Relaxed point defects in AsY2Te2K (P-3m1)

Each is one defect in a periodic cell, named by the atoms that it adds and removes. Nearby atoms may have rearranged, and its site needn't be the most stable one. Unless it was free, the lattice is the bulk crystal's, which may come from another functional.

As in place of one K atom (As10K8Te18Y18, charge -1, atomic moments summing to 0.5 μB), loosely relaxed in r2SCAN+rVV10:
54
Lattice="-12.8913 0 0 -6.4457 -11.1642 0 -6.4457 3.7214 11.5972" pbc="T T T"
As -10.709 -11.157 0.018
As -8.575 -7.469 0.018
As -6.417 -3.725 0.021
Y -15.021 -8.69 1.634
Y -10.763 -8.666 1.608
Y -6.364 -8.673 1.58
Y -12.865 -4.968 1.639
Y -8.579 -4.982 1.609
Y -4.278 -4.966 1.636
Y -2.107 -1.298 1.581
Y -10.725 -1.242 1.613
Y -6.422 -1.242 1.626
Te -17.177 -9.954 3.364
Te -8.524 -9.952 3.352
Te -12.875 -9.936 3.425
Te -15.026 -6.202 3.434
Te -10.71 -6.214 3.435
Te -6.431 -6.228 3.406
Te -12.855 -2.466 3.367
Te -8.566 -2.5 3.395
Te -4.264 -2.479 3.406
As -13.982 0.285 5.646
K -17.224 -7.561 5.792
K -21.438 -7.527 5.827
K -12.884 -7.44 5.809
K -19.311 -3.74 5.788
K -14.963 -3.606 5.792
K -10.767 -3.637 5.797
K -8.681 -0.009 5.792
K -4.331 -0.009 5.822
Te -21.468 -4.972 8.166
Te -17.146 -4.976 8.157
Te -12.87 -4.956 8.189
Te -19.327 -1.25 8.184
Te -14.994 -1.232 8.243
Te -10.738 -1.226 8.201
Te -17.178 2.478 8.19
Te -12.856 2.462 8.23
Te -8.571 2.477 8.199
Y -23.606 -6.211 9.963
Y -19.307 -6.209 9.96
Y -15.012 -6.205 9.983
Y -21.476 -2.487 9.961
Y -17.167 -2.496 9.963
Y -12.857 -2.478 9.975
Y -19.305 1.228 9.972
Y -15.012 1.241 9.986
Y -10.725 1.218 9.971
As -21.45 -7.44 11.583
As -23.597 -3.723 11.592
As -19.314 -3.724 11.591
As -21.465 -0.028 11.594
As -17.165 -0.025 11.59
As -19.301 3.708 11.572

K in place of one Te atom (As9K10Te17Y18, charge +3), relaxed in r2SCAN+rVV10:
54
Lattice="-12.8913 0 0 -6.4457 -11.1642 0 -6.4457 3.7214 11.5972" pbc="T T T"
As -19.312 -11.151 0.025
As -15.07 -11.143 0.04
As -10.743 -11.147 0.014
As -17.185 -7.481 0.043
As -15.025 -3.728 0.012
As -6.453 -3.726 0.013
Y -14.823 -8.555 1.366
Y -6.657 -8.558 1.36
Y -10.74 -1.487 1.353
Y -4.296 -4.962 1.627
Y -6.447 -1.24 1.628
Y -2.147 -1.24 1.625
Y -10.743 -8.696 1.664
Y -12.898 -4.956 1.66
Y -8.583 -4.955 1.663
Te -13.041 -9.904 3.409
Te -8.438 -9.905 3.406
Te -15.089 -6.331 3.404
Te -6.395 -6.336 3.397
Te -10.737 -6.202 3.415
Te -4.295 -2.482 3.414
Te -12.791 -2.359 3.401
Te -8.692 -2.367 3.399
K -10.746 1.169 3.753
K -15.008 -3.733 5.747
K -6.475 -3.737 5.746
K -4.294 0.031 5.749
K -12.862 -7.426 5.821
K -8.618 -7.425 5.823
K -10.742 -3.75 5.822
K -17.186 -7.21 5.959
K -13.1 -0.117 5.984
K -8.378 -0.122 5.977
Te -21.468 -4.947 8.196
Te -17.19 -4.91 8.199
Te -12.907 -4.946 8.194
Te -19.289 -1.271 8.204
Te -15.083 -1.267 8.211
Te -10.739 -1.214 8.165
Te -17.186 2.462 8.196
Te -12.868 2.476 8.161
Te -8.617 2.472 8.156
Y -23.63 -6.199 9.943
Y -19.302 -6.212 9.922
Y -15.062 -6.218 9.92
Y -17.184 -2.482 9.942
Y -21.475 -2.445 9.922
Y -12.885 -2.447 9.924
Y -19.365 1.227 9.916
Y -15.003 1.229 9.92
Y -10.737 1.245 9.999
As -19.261 -3.68 11.561
As -15.115 -3.682 11.557
As -17.189 -0.086 11.552

K in place of one As atom (As8K10Te18Y18, charge +4), relaxed in r2SCAN+rVV10:
54
Lattice="-12.8913 0 0 -6.4457 -11.1642 0 -6.4457 3.7214 11.5972" pbc="T T T"
K -19.324 -11.149 0.004
As -17.191 -7.451 0.002
As -8.587 -7.455 0.001
As -10.748 -3.713 0.002
As -6.448 -3.724 0.029
As -8.607 0.001 0.001
Y -15.01 -8.667 1.647
Y -10.771 -8.67 1.645
Y -12.893 -4.998 1.646
Y -8.609 -4.973 1.627
Y -4.288 -4.969 1.63
Y -6.447 -1.231 1.628
Y -6.442 -8.258 1.821
Y -10.375 -1.452 1.818
Y -2.516 -1.456 1.809
Te -17.291 -9.986 3.206
Te -8.477 -9.992 3.192
Te -12.889 -2.352 3.194
Te -12.888 -9.934 3.428
Te -15.045 -6.201 3.431
Te -10.739 -6.206 3.427
Te -6.448 -6.037 3.557
Te -8.453 -2.568 3.555
Te -4.432 -2.559 3.556
K -17.134 -7.539 5.799
K -8.655 -7.546 5.798
K -12.893 -7.446 5.818
K -19.332 -3.715 5.8
K -14.923 -3.72 5.8
K -10.859 -3.725 5.797
K -12.89 -0.001 5.78
K -17.126 0.102 5.8
K -8.649 0.095 5.8
Te -21.345 -4.881 8.035
Te -17.327 -4.878 8.045
Te -19.333 -1.399 8.047
Te -15.044 -1.24 8.171
Te -10.738 -1.246 8.167
Te -12.895 2.488 8.17
Te -12.892 -5.094 8.403
Te -17.305 2.549 8.406
Te -8.492 2.542 8.393
Y -23.26 -5.987 9.779
Y -15.407 -5.994 9.78
Y -19.34 0.821 9.786
Y -10.774 1.221 9.95
Y -19.336 -6.213 9.968
Y -21.494 -2.477 9.968
Y -17.173 -2.473 9.972
Y -12.89 -2.449 9.953
Y -15.012 1.225 9.953
As -19.334 -3.721 11.569
As -8.593 0.002 11.596
As -10.733 3.72 11.595

Y in place of one Te atom (As9K9Te17Y19, charge +1), loosely relaxed in r2SCAN+rVV10:
54
Lattice="-12.8913 0 0 -6.4457 -11.1642 0 -6.4457 3.7214 11.5972" pbc="T T T"
As -10.74 -11.111 0.026
As -6.466 -3.682 0.008
As -2.135 -3.693 0.002
As -12.913 -7.46 0.057
As -8.56 -7.454 0.057
Y -10.722 -1.338 1.155
Y -15.076 -8.655 1.544
Y -6.388 -8.647 1.529
Y -12.87 -4.949 1.614
Y -8.605 -4.95 1.621
Y -4.291 -4.924 1.605
Y -6.439 -1.179 1.59
Y -2.145 -1.194 1.593
Y -10.733 -8.665 1.671
Te -12.997 -9.896 3.44
Te -8.43 -9.908 3.446
Te -15.061 -6.21 3.389
Te -10.736 -6.164 3.436
Te -6.427 -6.204 3.382
Te -4.302 -2.441 3.384
Te -12.792 -2.303 3.415
Te -8.721 -2.261 3.419
Y -10.811 -0.004 3.828
K -15.031 -3.705 5.745
K -6.459 -3.698 5.749
K -17.186 -7.47 5.784
K -12.907 -7.384 5.799
K -8.574 -7.388 5.801
K -4.285 0.014 5.762
K -10.747 -3.749 5.852
K -13.199 0.021 6.13
K -8.29 0.039 6.099
Te -17.186 -4.963 8.133
Te -10.735 -1.19 8.139
Te -17.187 2.488 8.121
Te -21.462 -4.912 8.174
Te -12.911 -4.912 8.178
Te -19.254 -1.302 8.243
Te -15.124 -1.309 8.243
Te -12.871 2.538 8.197
Te -8.603 2.538 8.206
Y -23.628 -6.181 9.901
Y -19.344 1.249 9.917
Y -15.032 1.253 9.91
Y -19.314 -6.161 9.961
Y -15.056 -6.161 9.961
Y -17.187 -2.569 10.034
Y -21.479 -2.445 9.96
Y -12.887 -2.437 9.956
Y -10.743 1.274 9.977
As -21.448 -7.404 11.512
As -12.921 -7.413 11.525
As -17.185 -0.1 11.539
As -10.733 -3.692 11.567

Y in place of one Te atom (As9K9Te17Y19, charge +3, atomic moments summing to 1.2 μB), loosely relaxed in r2SCAN+rVV10:
54
Lattice="-12.8913 0 0 -6.4457 -11.1642 0 -6.4457 3.7214 11.5972" pbc="T T T"
As -10.741 -11.108 0.037
As -12.887 -7.444 0.039
As -8.592 -7.441 0.037
As -15.024 -3.689 0.011
As -6.46 -3.683 0.016
Y -10.734 -1.46 1.084
Y -15.009 -8.584 1.511
Y -6.462 -8.586 1.508
Y -12.885 -4.967 1.617
Y -8.596 -4.965 1.622
Y -4.295 -4.917 1.628
Y -6.434 -1.184 1.606
Y -2.155 -1.188 1.605
Y -10.735 -8.673 1.694
Te -13.04 -9.886 3.441
Te -8.413 -9.896 3.445
Te -15.05 -6.203 3.404
Te -10.736 -6.157 3.419
Te -6.435 -6.203 3.397
Te -4.297 -2.427 3.403
Te -12.769 -2.287 3.424
Te -8.74 -2.259 3.418
Y -10.782 -0.012 3.754
K -17.187 -7.431 5.782
K -12.88 -7.38 5.815
K -8.602 -7.386 5.816
K -15.023 -3.697 5.756
K -6.462 -3.7 5.752
K -4.289 0.042 5.773
K -10.74 -3.765 5.862
K -13.214 0.013 6.115
K -8.271 0.022 6.094
Te -17.187 -4.985 8.142
Te -10.738 -1.172 8.126
Te -21.457 -4.916 8.186
Te -12.913 -4.913 8.191
Te -19.256 -1.312 8.236
Te -15.121 -1.31 8.249
Te -17.189 2.483 8.195
Te -12.861 2.54 8.193
Te -8.619 2.538 8.193
Y -23.626 -6.143 9.899
Y -21.485 -2.44 9.945
Y -12.878 -2.439 9.947
Y -19.389 1.219 9.881
Y -14.976 1.226 9.878
Y -19.311 -6.16 9.954
Y -15.047 -6.165 9.956
Y -17.185 -2.598 9.984
Y -10.737 1.278 9.989
As -17.191 -0.156 11.504
As -21.494 -7.399 11.586
As -12.883 -7.408 11.58
As -10.738 -3.687 11.585

Y in place of one Te atom (As9K9Te17Y19, charge +5), loosely relaxed in r2SCAN+rVV10:
54
Lattice="-12.8913 0 0 -6.4457 -11.1642 0 -6.4457 3.7214 11.5972" pbc="T T T"
As -10.744 -11.122 0.077
As -15.012 -3.714 0.073
As -6.465 -3.712 0.082
As -19.202 -11.07 0.236
As -15.186 -11.069 0.244
As -17.185 -7.59 0.315
Y -10.766 -1.903 1.147
Y -14.653 -8.38 1.508
Y -6.826 -8.373 1.507
Y -10.738 -8.673 1.725
Y -12.877 -4.969 1.681
Y -8.607 -4.954 1.689
Y -4.295 -4.917 1.727
Y -6.419 -1.218 1.696
Y -2.178 -1.225 1.693
Y -17.179 -10.428 2.178
Te -12.714 -2.257 3.377
Te -8.803 -2.216 3.373
Te -13.017 -9.886 3.5
Te -8.445 -9.894 3.493
Te -15.02 -6.189 3.493
Te -10.737 -6.173 3.468
Te -6.46 -6.186 3.492
Te -4.3 -2.44 3.493
K -17.186 -7.475 5.808
K -14.962 -3.681 5.783
K -6.532 -3.682 5.78
K -4.286 0.068 5.838
K -21.526 -7.417 5.905
K -12.842 -7.409 5.908
K -10.743 -3.726 5.881
K -12.903 -0.008 5.968
K -8.573 0.002 5.971
Te -17.182 -5.074 8.102
Te -19.366 -1.273 8.157
Te -15.001 -1.27 8.163
Te -21.472 -4.943 8.279
Te -12.907 -4.937 8.286
Te -10.743 -1.247 8.304
Te -17.184 2.466 8.344
Te -12.868 2.498 8.253
Te -8.617 2.501 8.251
Y -17.182 -2.601 9.737
Y -14.951 1.15 9.899
Y -19.417 1.151 9.887
Y -23.629 -6.156 9.985
Y -19.279 -6.183 9.96
Y -15.076 -6.19 9.975
Y -21.454 -2.45 9.99
Y -12.909 -2.446 9.996
Y -10.738 1.248 10.067
As -17.176 -0.355 11.409
As -19.191 -3.657 11.542
As -15.183 -3.644 11.552

Y in place of one Te atom (As9K9Te17Y19, charge +2, atomic moments summing to 0.6 μB), loosely relaxed in r2SCAN+rVV10:
54
Lattice="-12.8913 0 0 -6.4457 -11.1642 0 -6.4457 3.7214 11.5972" pbc="T T T"
As -10.738 -11.119 0.026
As -8.58 -7.436 0.045
As -15.025 -3.692 0.006
As -6.457 -3.684 0.008
As -12.899 -7.444 0.054
Y -10.729 -1.362 1.126
Y -15.065 -8.651 1.541
Y -6.409 -8.637 1.523
Y -12.883 -4.951 1.622
Y -8.596 -4.942 1.628
Y -4.293 -4.924 1.62
Y -6.442 -1.185 1.597
Y -2.144 -1.193 1.598
Y -10.73 -8.676 1.677
Te -12.995 -9.895 3.437
Te -8.42 -9.907 3.448
Te -15.053 -6.208 3.394
Te -10.733 -6.159 3.417
Te -6.432 -6.202 3.384
Te -4.297 -2.434 3.387
Te -12.78 -2.305 3.419
Te -8.747 -2.244 3.411
Y -10.835 0.03 3.854
K -6.458 -3.698 5.747
K -17.19 -7.444 5.772
K -12.888 -7.383 5.802
K -8.588 -7.388 5.804
K -15.038 -3.707 5.757
K -10.74 -3.746 5.846
K -4.285 0.022 5.771
K -13.234 -0.004 6.139
K -8.261 0.026 6.094
Te -17.186 -4.97 8.143
Te -10.734 -1.182 8.133
Te -21.456 -4.915 8.176
Te -12.911 -4.913 8.18
Te -19.248 -1.308 8.245
Te -17.185 2.481 8.165
Te -12.865 2.536 8.194
Te -8.611 2.539 8.193
Te -15.132 -1.314 8.267
Y -23.624 -6.153 9.881
Y -19.37 1.233 9.898
Y -14.994 1.237 9.896
Y -19.307 -6.152 9.958
Y -15.049 -6.153 9.958
Y -17.191 -2.587 10.009
Y -21.478 -2.449 9.957
Y -12.882 -2.448 9.958
Y -10.734 1.272 9.978
As -21.46 -7.411 11.525
As -12.912 -7.417 11.527
As -17.193 -0.115 11.523
As -10.732 -3.689 11.566

Y in place of one Te atom (As9K9Te17Y19, charge +4, atomic moments summing to 0.6 μB), loosely relaxed in r2SCAN+rVV10:
54
Lattice="-12.8913 0 0 -6.4457 -11.1642 0 -6.4457 3.7214 11.5972" pbc="T T T"
As -12.819 -7.418 0.002
As -10.741 -11.115 0.08
As -15.014 -3.679 0.057
As -6.474 -3.675 0.061
As -19.212 -11.069 0.235
As -17.187 -7.415 0.153
As -15.176 -11.051 0.255
Y -10.734 -1.827 0.924
Y -6.644 -8.407 1.544
Y -14.839 -8.417 1.559
Y -12.864 -4.973 1.638
Y -8.619 -4.969 1.641
Y -10.736 -8.669 1.726
Y -4.298 -4.876 1.707
Y -6.434 -1.182 1.684
Y -2.159 -1.192 1.681
Y -10.772 0.255 2.76
Te -12.663 -2.244 3.335
Te -8.83 -2.224 3.338
Te -13.032 -9.861 3.497
Te -8.411 -9.87 3.492
Te -10.737 -6.162 3.46
Te -15.009 -6.115 3.468
Te -6.479 -6.12 3.464
Te -4.299 -2.395 3.488
K -17.187 -7.548 5.697
K -14.98 -3.687 5.786
K -6.501 -3.694 5.789
K -4.286 0.105 5.837
K -21.518 -7.397 5.894
K -12.853 -7.389 5.894
K -10.741 -3.722 5.888
K -12.964 -0.001 6.001
K -8.51 0.012 5.992
Te -17.185 -5.118 8.11
Te -19.336 -1.309 8.166
Te -15.043 -1.308 8.171
Te -12.863 2.521 8.235
Te -8.62 2.521 8.232
Te -21.478 -4.942 8.269
Te -12.9 -4.936 8.272
Te -10.737 -1.2 8.253
Te -17.187 2.493 8.37
Y -17.187 -2.678 9.795
Y -19.445 1.141 9.859
Y -14.925 1.139 9.852
Y -19.317 -6.181 9.997
Y -15.041 -6.189 10.004
Y -21.489 -2.447 9.986
Y -12.876 -2.442 9.983
Y -23.63 -6.119 10.052
Y -10.738 1.273 10.052
As -17.189 -0.389 11.373
As -15.109 -3.69 11.593

Y in place of one As atom (As8K9Te18Y19, charge +2, atomic moments summing to 1.4 μB), relaxed in r2SCAN+rVV10:
54
Lattice="-12.8913 0 0 -6.4457 -11.1642 0 -6.4457 3.7214 11.5972" pbc="T T T"
Y -12.747 0.074 1.004
Y -15.026 -8.675 1.588
Y -10.774 -8.677 1.583
Y -12.901 -4.993 1.584
Y -8.607 -4.97 1.599
Y -4.301 -4.969 1.607
Y -6.452 -1.24 1.606
Y -2.574 -1.49 1.675
Y -6.483 -8.136 1.762
Y -10.28 -1.545 1.772
Te -8.47 -10.002 3.148
Te -17.271 -9.976 3.22
Te -12.892 -2.342 3.156
Te -12.893 -9.921 3.391
Te -15.038 -6.209 3.393
Te -10.756 -6.214 3.389
Te -4.459 -2.575 3.549
Te -6.452 -5.968 3.599
Te -8.392 -2.609 3.603
K -17.149 -7.503 5.779
K -8.641 -7.516 5.758
K -12.903 -7.448 5.798
K -14.969 -3.725 5.76
K -10.825 -3.73 5.761
K -12.896 -0.005 5.758
K -8.624 0.064 5.78
K -4.263 0.067 5.762
K -19.283 -3.692 5.996
Te -21.464 -4.95 8.112
Te -10.745 -1.251 8.13
Te -15.049 -1.245 8.127
Te -12.903 2.484 8.131
Te -17.172 -4.981 8.171
Te -12.908 -5 8.232
Te -19.349 -1.219 8.174
Te -17.229 2.489 8.231
Te -8.565 2.502 8.246
Y -23.493 -6.122 9.839
Y -19.339 -6.203 9.923
Y -21.488 -2.485 9.925
Y -17.187 -2.479 9.93
Y -12.901 -2.455 9.913
Y -19.34 1.14 9.95
Y -15.022 1.219 9.914
Y -10.777 1.22 9.902
Y -15.128 -6.153 9.957
As -19.344 -3.725 11.55
As -15.06 -3.666 11.571
As -10.758 -3.714 11.571
As -8.644 -0.059 11.562
As -17.154 -0.038 11.575
As -12.9 -0.005 11.588
As -15.041 3.704 11.573
As -10.814 3.706 11.561

Y in place of one As atom (As8K9Te18Y19, charge +4), relaxed in r2SCAN+rVV10:
54
Lattice="-12.8913 0 0 -6.4457 -11.1642 0 -6.4457 3.7214 11.5972" pbc="T T T"
As -6.447 -3.801 0.03
As -17.279 -7.579 0.077
As -8.481 -7.608 0.069
Y -6.484 -9.924 0.366
Y -14.998 -8.737 1.605
Y -10.777 -8.746 1.599
Y -12.889 -5.057 1.623
Y -8.649 -4.924 1.634
Y -4.238 -4.931 1.631
Y -10.594 -1.468 1.604
Y -2.298 -1.471 1.606
Y -6.448 -1.293 1.632
Y -6.433 -7.813 2.258
Te -17.411 -9.984 3.092
Te -8.358 -9.991 3.089
Te -12.886 -2.49 3.279
Te -12.886 -9.991 3.42
Te -15.05 -6.287 3.402
Te -10.718 -6.295 3.396
Te -8.606 -2.483 3.447
Te -4.29 -2.488 3.448
Te -6.442 -5.598 3.85
K -21.495 -7.533 5.787
K -17.18 -7.533 5.78
K -12.888 -7.51 5.809
K -14.937 -3.829 5.79
K -10.846 -3.834 5.79
K -12.884 -0.097 5.775
K -17.07 0.039 5.769
K -8.709 0.036 5.756
K -6.455 -3.2 5.906
Te -21.321 -4.899 8.011
Te -17.364 -4.897 8.001
Te -12.894 2.411 8.143
Te -15.016 -1.367 8.172
Te -10.756 -1.367 8.162
Te -17.181 2.407 8.207
Te -8.613 2.402 8.181
Te -19.344 -1.122 8.296
Te -12.894 -5.265 8.576
Y -23.195 -6.23 9.705
Y -15.486 -6.242 9.686
Y -19.336 -6.272 9.929
Y -21.466 -2.507 9.946
Y -17.205 -2.501 9.941
Y -14.998 1.135 9.913
Y -10.781 1.135 9.908
Y -12.878 -2.52 10.003
Y -19.345 1.261 10.018
As -19.328 -3.79 11.557
As -21.505 -0.089 11.575
As -17.17 -0.088 11.574
As -15.014 3.645 11.563
As -10.769 3.642 11.556

Y in place of one As atom (As8K9Te18Y19, charge +6), loosely relaxed in r2SCAN+rVV10:
54
Lattice="-12.8913 0 0 -6.4457 -11.1642 0 -6.4457 3.7214 11.5972" pbc="T T T"
Y -19.005 -10.803 0.023
As -8.592 -7.301 0.121
As -10.471 -3.946 0.078
As -6.463 -3.743 0.1
Y -2.689 -1.429 1.236
Y -15.029 -8.695 1.584
Y -12.967 -5.205 1.642
Y -10.917 -8.667 1.665
Y -4.3 -4.985 1.733
Y -10.092 -1.478 1.679
Y -6.437 -1.235 1.716
Y -8.558 -4.979 1.834
Y -6.421 -8.077 1.902
Te -12.874 -2.117 2.084
Te -8.396 -10.105 2.717
Te -17.356 -10.065 3.038
Te -12.946 -9.915 3.492
Te -15.04 -6.274 3.495
Te -10.821 -6.239 3.497
Te -4.214 -2.454 3.457
Te -8.458 -2.557 3.712
Te -6.414 -5.995 3.792
K -12.98 -0.084 5.563
K -17.104 -7.617 5.825
K -8.714 -7.645 5.778
K -14.879 -3.764 5.785
K -10.971 -3.729 5.769
K -19.093 -3.444 5.812
K -8.705 0.127 5.83
K -4.223 0.152 5.798
K -12.953 -7.517 5.984
Te -21.306 -4.836 7.76
Te -17.26 -4.919 7.976
Te -15.017 -1.265 8.097
Te -10.814 -1.25 8.092
Te -19.344 -1.19 8.132
Te -12.895 2.408 8.081
Te -12.967 -5.211 8.609
Te -17.452 2.533 8.688
Y -23.128 -5.91 9.608
Te -8.217 2.717 9.722
Y -19.382 -6.185 9.772
Y -21.512 -2.51 9.828
Y -17.15 -2.47 9.9
Y -14.989 1.145 9.933
Y -12.93 -2.456 9.985
Y -10.938 1.092 9.962
Y -15.556 -5.732 10.078
Y -19.165 0.656 10.331
As -21.487 -7.402 11.494
As -17.57 -7.364 11.527
As -19.358 -3.748 11.481
As -10.799 -3.835 11.57
As -21.669 -0.35 11.577

Y in place of one As atom (As8K9Te18Y19, charge +3, atomic moments summing to 0.7 μB), loosely relaxed in r2SCAN+rVV10:
54
Lattice="-12.8913 0 0 -6.4457 -11.1642 0 -6.4457 3.7214 11.5972" pbc="T T T"
As -6.446 -3.803 0.031
As -17.264 -7.556 0.08
As -8.512 -7.571 0.07
Y -6.45 -9.908 0.33
Y -15.007 -8.739 1.601
Y -10.773 -8.746 1.595
Y -12.892 -5.041 1.619
Y -8.655 -4.921 1.634
Y -4.236 -4.934 1.633
Y -10.603 -1.428 1.569
Y -2.29 -1.427 1.565
Y -6.448 -1.296 1.643
Y -6.456 -7.839 2.23
Te -17.393 -9.974 3.12
Te -8.385 -9.985 3.116
Te -12.887 -2.485 3.273
Te -12.889 -9.981 3.425
Te -15.039 -6.282 3.405
Te -10.729 -6.289 3.398
Te -8.622 -2.48 3.442
Te -4.268 -2.487 3.437
Te -6.442 -5.621 3.829
K -21.494 -7.517 5.787
K -17.179 -7.518 5.782
K -12.888 -7.503 5.82
K -14.935 -3.828 5.795
K -10.849 -3.833 5.793
K -12.887 -0.098 5.766
K -17.076 0.02 5.756
K -8.706 0.021 5.751
K -6.445 -3.225 5.909
Te -21.344 -4.89 8.024
Te -17.334 -4.894 8.022
Te -12.895 2.409 8.13
Te -15.01 -1.363 8.17
Te -10.767 -1.363 8.163
Te -17.163 2.378 8.181
Te -8.622 2.382 8.169
Te -19.348 -1.117 8.301
Te -12.893 -5.283 8.593
Y -23.195 -6.293 9.741
Y -15.477 -6.296 9.744
Y -19.336 -6.264 9.921
Y -21.47 -2.51 9.945
Y -17.2 -2.507 9.941
Y -14.986 1.134 9.917
Y -10.792 1.135 9.913
Y -12.882 -2.539 10.012
Y -19.337 1.291 10.019
As -19.332 -3.783 11.56
As -21.505 -0.081 11.569
As -17.168 -0.08 11.57
As -14.961 3.636 11.568
As -10.827 3.633 11.564

Y in place of one As atom (As8K9Te18Y19, charge +5, atomic moments summing to 0.7 μB), loosely relaxed in r2SCAN+rVV10:
54
Lattice="-12.8913 0 0 -6.4457 -11.1642 0 -6.4457 3.7214 11.5972" pbc="T T T"
As -6.466 -3.735 0.048
As -8.66 -7.215 0.082
As -10.562 -3.899 0.074
Y -18.859 -10.907 0.319
Y -2.565 -1.46 1.379
Y -15.055 -8.7 1.55
Y -6.471 -1.214 1.641
Y -10.906 -8.661 1.662
Y -12.957 -5.127 1.656
Y -4.299 -5.005 1.655
Y -6.532 -8.098 1.785
Y -8.566 -4.952 1.798
Y -10.239 -1.602 1.762
Te -12.927 -2.263 2.766
Te -8.447 -10.073 2.872
Te -17.384 -10.045 3.037
Te -4.318 -2.5 3.401
Te -12.977 -9.915 3.452
Te -15.074 -6.292 3.45
Te -10.797 -6.227 3.487
Te -6.425 -6.024 3.689
Te -8.411 -2.54 3.687
K -12.951 -0.043 5.649
K -14.906 -3.717 5.699
K -4.242 0.094 5.725
K -21.569 -7.637 5.768
K -17.165 -7.582 5.771
K -10.925 -3.683 5.752
K -19.094 -3.578 5.798
K -8.713 0.123 5.782
K -12.955 -7.481 5.899
Te -21.307 -4.858 7.825
Te -17.229 -4.957 8.029
Te -19.37 -1.275 8.04
Te -15.056 -1.251 8.097
Te -10.767 -1.196 8.123
Te -12.857 2.432 8.118
Te -12.967 -5.088 8.391
Te -17.366 2.485 8.437
Y -23.228 -5.955 9.557
Y -19.367 -6.201 9.848
Y -21.504 -2.513 9.866
Y -17.196 -2.483 9.891
Y -12.924 -2.427 9.925
Y -15.003 1.178 9.915
Te -8.106 2.76 9.891
Y -10.876 1.154 10.011
Y -15.397 -5.696 10.086
Y -19.092 0.657 10.114
As -21.611 -7.44 11.508
As -10.816 -3.841 11.523
As -19.366 -3.742 11.499
As -17.477 -7.358 11.57
As -21.577 -0.293 11.581

Y in place of one K atom (As9K8Te18Y19, charge +2), loosely relaxed in r2SCAN+rVV10:
54
Lattice="-12.8913 0 0 -6.4457 -11.1642 0 -6.4457 3.7214 11.5972" pbc="T T T"
As -12.891 -0.001 0.059
Y -15.038 -8.683 1.622
Y -10.752 -8.683 1.622
Y -6.445 -8.669 1.649
Y -12.895 -4.976 1.62
Y -8.584 -4.959 1.617
Y -4.309 -4.959 1.614
Y -6.446 -1.258 1.613
Y -2.162 -1.251 1.649
Y -10.73 -1.25 1.651
Te -12.89 -9.918 3.37
Te -15.031 -6.212 3.371
Te -10.749 -6.213 3.374
Te -6.444 -6.198 3.405
Te -8.586 -2.489 3.407
Te -4.304 -2.491 3.406
Te -17.26 -9.967 3.597
Te -8.519 -9.971 3.595
Te -12.894 -2.403 3.595
K -17.133 -7.354 5.795
K -12.893 -7.444 5.785
K -8.646 -7.355 5.795
K -15.093 -3.817 5.793
K -10.688 -3.814 5.793
K -19.334 -3.725 5.803
Y -12.889 0 5.789
K -8.484 -0.001 5.793
K -4.407 -0.002 5.794
Te -14.965 -1.202 7.991
Te -10.816 -1.197 7.991
Te -12.887 2.398 7.993
Te -21.476 -4.957 8.213
Te -17.193 -4.957 8.216
Te -12.891 -4.969 8.181
Te -19.337 -1.25 8.215
Te -17.194 2.486 8.181
Te -8.587 2.485 8.182
Y -12.886 -2.499 9.94
Y -15.048 1.248 9.937
Y -10.729 1.246 9.937
Y -23.642 -6.209 9.971
Y -19.331 -6.196 9.962
Y -15.024 -6.211 9.973
Y -21.476 -2.485 9.964
Y -17.189 -2.485 9.968
Y -19.335 1.254 9.975
As -12.889 -0.003 11.53
As -19.338 -3.726 11.592
As -15.031 -3.723 11.593
As -10.746 -3.725 11.593
As -17.182 0.005 11.592
As -8.598 0.004 11.591
As -15.042 3.716 11.593
As -10.739 3.714 11.593
